Relaxed surfaces of AuIn4Tl2Cs2 (I4/mmm)

Miller indices refer to the conventional cell with roughly a = 4.8 Å, c = 25.3 Å. A slab's termination, or an adsorbate's site, needn't be the most stable one. Unless it was free, the lattice is the bulk crystal's, which may come from another functional.

A (001) slab (1 Au, 2 Cs, 4 In and 2 Tl atoms), relaxed in r2SCAN+rVV10:
9
Lattice="4.8063 0 0 0 4.8063 0 0 0 26.1545" pbc="T T F"
Cs 0 0 8.144
Tl 2.403 2.403 9.567
In 2.403 0 11.519
In 0 2.403 11.519
Au 0 0 13.077
In 2.403 0 14.636
In 0 2.403 14.636
Tl 2.403 2.403 16.587
Cs 0 0 18.011

A (112) slab (4 Au, 8 Cs, 16 In and 8 Tl atoms), relaxed in r2SCAN+rVV10 with the first 10 atoms held:
36
Lattice="6.7972 0 0 0 13.1396 0 0 0 28.757" pbc="T T F"
Au 3.399 12.261 12.737
Tl 0 2.511 13.645
Cs 3.399 3.842 14.001
In 1.699 10.317 13.976
In 5.098 10.317 13.976
In 1.699 0.185 14.781
In 5.098 0.185 14.781
Cs 0 6.661 14.756
Tl 3.399 7.991 15.112
Au 0 11.381 16.02
Cs 0 10.739 6.921
Tl 3.399 11.149 8.2
In 1.91 0.966 8.343
In 4.887 0.966 8.343
Cs 0 4.315 9.704
Au 0 12.927 9.894
Tl 3.399 3.179 10.059
In 1.781 11.044 10.787
In 5.016 11.044 10.787
Cs 3.399 7.476 11.097
In 1.752 1.131 11.63
In 5.045 1.131 11.63
Tl 0 8.805 11.688
Tl 3.399 1.697 17.069
In 1.647 9.371 17.127
In 5.151 9.371 17.127
Cs 0 3.026 17.66
In 1.618 12.598 17.97
In 5.179 12.598 17.97
Tl 0 7.324 18.698
Au 3.399 10.715 18.863
Cs 3.399 6.188 19.053
In 1.488 9.537 20.414
In 5.309 9.537 20.414
Tl 0 12.493 20.557
Cs 3.399 12.903 21.836

A (211) slab (5 Au, 10 Cs, 20 In and 10 Tl atoms), relaxed in r2SCAN+rVV10 with the first 15 atoms held:
45
Lattice="10.7473 0 0 3.2242 12.7379 0 0 0 26.8263" pbc="T T F"
Cs 9.673 8.049 11.684
Tl 9.673 3.769 12.046
In 4.299 1.823 12.211
In 7.523 11.459 12.474
Tl 12.897 9.513 12.638
Cs 2.149 5.233 13.001
In 7.523 1.914 13.282
Au 2.149 0.363 13.413
In 10.747 11.549 13.544
Cs 5.374 8.231 13.825
Tl 5.374 3.951 14.188
In 10.747 2.005 14.353
In 3.224 11.64 14.615
Tl 8.598 9.694 14.78
Cs 8.598 5.414 15.143
Cs 10.781 2.724 7.383
Tl 11.105 12.541 7.65
Cs 3.201 9.359 8.169
In 5.486 1.447 8.966
In 5.76 12.608 9.023
In 8.708 11.143 9.287
Tl 3.117 3.099 9.534
Au 13.708 12.688 9.594
In 8.402 1.751 10.175
Tl 6.406 9.546 10.186
Cs 6.323 4.988 10.491
In 11.574 11.122 10.476
In 1.034 1.793 11.281
Au 6.396 0.195 11.405
In 4.318 11.259 11.591
In 3.205 2.204 15.235
Au 8.65 0.531 15.421
In 6.489 11.67 15.546
In 6.696 2.342 16.35
Cs 11.947 8.475 16.335
Tl 1.117 3.917 16.64
In 9.868 11.712 16.651
Au 4.562 0.775 17.232
Tl 4.406 10.364 17.292
In 9.562 2.32 17.539
In 1.763 0.855 17.804
In 12.784 12.017 17.86
Cs 4.322 4.104 18.658
Tl 7.166 0.922 19.176
Cs 7.49 10.739 19.444

A (312) slab (7 Au, 14 Cs, 28 In and 14 Tl atoms), relaxed in r2SCAN+rVV10 with the first 23 atoms held:
63
Lattice="13.1396 0 0 -3.5162 14.7866 0 0 0 26.7917" pbc="T T F"
Cs 7.54 0.231 11.567
In 0.185 3.95 11.578
In -1.573 11.343 11.578
Tl 7.112 7.94 11.731
Au 12.261 1.353 12.148
Tl 0.753 9.553 12.565
Cs 3.842 2.476 12.729
In 9.438 6.15 12.717
In 7.68 13.543 12.717
In -0.694 6.865 13.088
Cs 4.902 10.539 13.076
In -2.452 14.259 13.088
Tl 7.991 3.463 13.24
Au 9.623 11.662 13.657
Tl 1.632 5.075 14.074
In 10.317 1.672 14.226
In 8.559 9.066 14.226
Cs 1.205 12.785 14.238
In 0.185 2.387 14.597
Cs 5.781 6.062 14.585
In -1.573 9.781 14.597
Tl 5.354 13.771 14.749
Au 10.502 7.184 15.166
Cs 0.851 1.098 6.562
Cs 8.347 9.946 7.208
Tl 10.986 6.832 7.533
In 0.585 5.641 8.426
In -1.486 12.529 8.457
In 11.664 3.543 8.611
Cs 1.944 11.043 9.082
In 8.955 13.131 9.193
Cs 7.443 4.599 9.33
Au -1.996 9.906 9.308
Tl 2.427 3.439 9.465
In 10.901 0.777 9.634
In 9.576 7.715 10.039
In -0.219 7.97 10.072
Tl 6.202 12.39 10.113
In 0.996 0.769 10.199
Au 11.358 5.637 10.628
Tl 0.008 13.936 10.763
Cs 3.219 6.815 11.079
In 8.645 10.618 11.146
In 10.259 3.169 11.401
In 7.497 11.831 15.442
In 9.283 4.634 15.623
Tl 2.642 0.809 15.844
In -2.293 12.871 15.873
In -0.691 5.378 15.952
Cs 1.946 8.434 16.067
Cs 6.821 1.814 16.615
Au 11.307 2.855 16.599
Tl 6.372 9.234 16.587
In 8.583 7.329 17.227
In 10.213 0.312 17.261
In 0.027 0.811 17.315
Tl -0.713 10.946 17.53
Au 8.65 13.069 17.57
In 9.304 10.33 17.754
Tl -1.437 7.943 17.9
Cs 1.804 3.966 18.229
Tl 10.366 4.974 18.52
Cs 5.509 11.957 19.023

A (110) slab (3 Au, 6 Cs, 12 In and 6 Tl atoms), relaxed in r2SCAN+rVV10 with the first 13 atoms held:
27
Lattice="6.7972 0 0 -3.3986 12.6925 0 0 0 26.5758" pbc="T T F"
In 1.699 1.557 11.589
In 5.098 1.557 11.589
In -1.699 11.136 11.589
In 1.699 11.136 11.589
Au 3.399 0 13.288
Tl 0 3.51 13.288
Cs 3.399 4.887 13.288
Cs 0 7.805 13.288
Tl 3.399 9.183 13.288
In 1.699 1.557 14.987
In 5.098 1.557 14.987
In -1.699 11.136 14.987
In 1.699 11.136 14.987
In 2.003 0.01 8.262
Cs -0.004 3.521 8.322
Cs 3.402 9.172 8.322
In 1.395 12.682 8.262
Tl 3.397 2.843 9.471
Tl 0.002 9.85 9.471
Au 0 0 10.062
Au 0 0 16.514
Tl 3.397 2.843 17.104
Tl 0.002 9.85 17.104
In 2.003 0.01 18.314
Cs -0.004 3.521 18.254
Cs 3.402 9.172 18.254
In 1.395 12.682 18.314

A (219) slab (7 Au, 14 Cs, 28 In and 14 Tl atoms), relaxed in r2SCAN+rVV10 with the first 30 atoms held:
63
Lattice="10.7473 0 0 -3.2242 15.958 0 0 0 30.8726" pbc="T T F"
In -2.149 14.918 12.773
Au 0 13.028 12.862
In 2.149 11.139 12.951
Tl 2.149 1.816 13.299
Cs 5.374 3.563 13.319
In 1.075 15.57 13.628
In 5.374 11.79 13.806
Cs 4.299 7.838 14.115
Tl 7.523 9.585 14.135
In 7.523 0.263 14.483
Au 6.448 14.331 14.572
In -2.149 12.442 14.66
Tl 8.598 3.119 15.008
Cs 1.075 4.866 15.028
In 0 0.914 15.337
In 1.075 13.093 15.515
Cs 0 9.141 15.824
Tl 3.224 10.888 15.844
In 3.224 1.566 16.192
Au 2.149 15.634 16.281
In 4.299 13.744 16.37
Tl 4.299 4.422 16.718
Cs 7.523 6.169 16.738
In 6.448 2.217 17.047
In 7.523 14.396 17.225
Cs 6.448 10.444 17.534
Tl -1.075 12.191 17.554
In 9.673 2.869 17.902
Au 1.075 0.979 17.991
In 0 15.047 18.08
Cs 3.922 15.095 8.022
In 6.051 12.414 9.373
Tl 7.505 15.053 9.468
Cs 3.189 0.981 9.804
Au 8.25 11.035 10.065
In -0.923 13.257 10.185
Cs 8.601 7.405 10.42
In 1.972 13.676 10.982
Au 4.144 12.055 11.309
In 6.067 9.976 11.389
Tl 6.452 0.46 11.52
Cs 9.709 2.239 11.494
In 5.528 14.435 11.92
Tl 1.099 8.41 12.24
In -1.008 10.521 12.25
In 2.628 3.187 18.893
In 3.238 15.612 18.867
Tl 0.361 5.308 19.083
Cs 2.142 11.381 19.334
Tl 5.259 13.438 19.412
In 5.511 4.233 19.468
Au 7.62 2.128 19.629
In 9.709 0.206 19.735
Tl 8.185 5.519 20.415
In 2.148 0.779 20.606
In 4.986 1.611 20.857
Tl 1.164 14.561 20.972
Cs -2.225 13.01 21.15
In 9.822 3.037 21.244
In 6.795 3.444 22.259
Cs 2.665 4.222 22.588
Tl 0.113 0.575 22.736
Cs 4.152 15.495 22.979

A (219) slab (10 Au, 20 Cs, 40 In and 20 Tl atoms), relaxed in r2SCAN+rVV10 with the first 29 atoms held:
90
Lattice="10.7473 0 0 -3.2242 15.958 0 0 0 36.0015" pbc="T T F"
In 0 0.914 15.337
In 1.075 13.093 15.515
Cs 0 9.141 15.824
Tl 3.224 10.888 15.844
In 3.224 1.566 16.192
Au 2.149 15.634 16.281
In 4.299 13.744 16.37
Tl 4.299 4.422 16.718
Cs 7.523 6.169 16.738
In 6.448 2.217 17.047
In 7.523 14.396 17.225
Cs 6.448 10.444 17.534
Tl -1.075 12.191 17.554
In 9.673 2.869 17.902
Au 1.075 0.979 17.991
In 0 15.047 18.08
Tl 0 5.725 18.428
Cs 3.224 7.472 18.448
In 2.149 3.52 18.757
In 3.224 15.699 18.934
Cs 2.149 11.747 19.243
Tl 5.374 13.494 19.263
In 5.374 4.172 19.612
Au 7.523 2.282 19.7
In 9.673 0.392 19.789
Tl 6.448 7.028 20.137
Cs -1.075 8.775 20.157
In 8.598 4.823 20.466
In 2.149 1.044 20.644
Cs 3.762 14.58 8.05
Cs -1.883 9.769 8.569
Tl 7.529 14.927 9.442
In 6.122 12.257 9.562
Cs 3.182 0.959 9.781
In -0.649 13.125 10.029
Tl 1.534 10.776 10.068
In 2.005 13.83 11.257
Tl 6.519 0.532 11.422
Au 3.986 11.878 11.437
Cs 9.712 2.261 11.458
In 6.401 10.138 11.488
Au 7.964 12.517 11.722
In 5.454 14.311 11.915
In -0.921 10.448 12.283
In -2.241 15.126 12.722
Au -0.15 13.25 13.017
Cs 3.891 8.013 13.233
In 1.913 11.224 13.181
Tl 2.201 1.895 13.266
Cs 5.468 3.617 13.262
In 1.12 15.711 13.641
In 5.415 11.773 13.924
Tl 7.527 9.147 14.023
In 7.494 0.276 14.423
Au 6.434 14.366 14.607
In -2.279 12.287 14.673
Tl 8.609 3.078 14.992
Cs 1.014 4.841 15.005
Tl 1.085 14.839 20.976
Cs -2.099 13.084 21.053
In 1.161 5.519 21.239
Au 3.253 3.581 21.372
In 5.417 1.696 21.574
Tl 2.239 8.592 21.824
Cs 5.644 10.168 22.019
In 4.3 6.144 22.141
In 8.525 2.285 22.38
Tl 10.698 0.203 22.747
Cs 4.253 14.329 22.785
In 7.58 6.675 22.911
Au 9.734 4.797 22.976
In 1.163 2.982 23.229
In 0.504 7.133 23.85
In 4.32 3.604 23.99
Tl -1.835 9.138 24.098
In 3.453 8.214 24.516
Cs -0.038 15.437 24.471
Tl 6.339 1.449 24.668
Au 5.513 6.1 24.717
In 7.621 4.161 24.858
In -0.004 4.767 25.621
Tl 6.115 9.566 25.695
In 2.833 5.632 25.903
Tl 2.272 2.661 26.196
Cs 9.65 1.044 26.339
In 7.694 6.999 26.301
In 4.617 7.481 27.337
Cs 0.505 8.285 27.55
Tl 8.804 4.62 27.85
Cs 5.293 3.656 28.138

A (101) slab (3 Au, 6 Cs, 12 In and 6 Tl atoms), relaxed in r2SCAN+rVV10:
27
Lattice="4.8063 0 0 -2.4032 12.918 0 0 0 29.968" pbc="T T F"
Tl 2.403 3.737 8.141
In 0 1.763 8.416
Cs 2.403 8.957 8.573
In 0 11.593 10.029
Au 2.403 12.875 10.443
In 2.403 1.676 10.573
Cs 0 4.852 10.94
Tl 0 9.017 11.588
In 2.403 10.865 12.409
In 0 1.111 12.975
Tl 2.403 3.043 13.353
Cs 2.403 7.251 13.933
In 0 10.468 14.576
Au 2.403 12.024 14.984
In 2.403 0.661 15.392
Cs 0 3.879 16.035
Tl 0 8.087 16.615
In 2.403 10.019 16.993
In 0 0.264 17.559
Tl 2.403 2.113 18.38
Cs 2.403 6.278 19.028
In 0 9.454 19.395
Au 2.403 11.173 19.525
In 0 12.455 19.939
Cs 0 2.173 21.395
In 2.403 9.367 21.552
Tl 0 7.393 21.827

A (101) slab (5 Au, 10 Cs, 20 In and 10 Tl atoms), relaxed in r2SCAN+rVV10:
45
Lattice="4.8063 0 0 -2.4032 12.918 0 0 0 39.4129" pbc="T T F"
Tl 2.403 3.526 6.641
In -0.001 1.971 7.783
Cs 2.403 10.944 8.509
In 2.403 2.329 9.574
Cs 0 5.294 10.286
Au -0.001 1.023 10.47
In -0.001 12.655 11.193
Tl 0 9.511 11.432
In 2.403 11.117 12.522
Tl 2.403 3.104 12.64
In 0 1.242 13.25
Cs 2.403 7.518 13.719
In 0 10.521 14.684
Au 2.403 12.053 15.187
In 2.403 0.708 15.28
Cs 0 3.988 15.712
Tl 0.001 8.098 16.559
In 2.404 10.018 17.086
In -0.001 0.262 17.751
Tl 2.402 2.192 17.968
Cs 2.404 6.345 18.748
In 0 9.572 19.374
Au 2.403 11.13 19.706
In 0 12.687 20.039
Cs 0 2.996 20.665
Tl 0.001 7.15 21.445
In 2.404 9.08 21.662
In 2.403 12.241 22.327
Tl 2.402 1.243 22.854
Cs 2.403 5.354 23.7
In 0 8.633 24.133
Au 2.403 10.206 24.226
In 0 11.738 24.729
Cs 0 1.824 25.694
In 2.403 8.099 26.163
Tl 0 6.237 26.773
In 2.404 11.142 26.891
Tl 0 12.748 27.981
In 0.001 9.605 28.22
Au 2.404 8.319 28.942
Cs 2.403 4.047 29.127
In 0.001 7.012 29.839
Cs 2.404 11.315 30.904
In 2.404 7.371 31.63
Tl 0.001 5.816 32.772
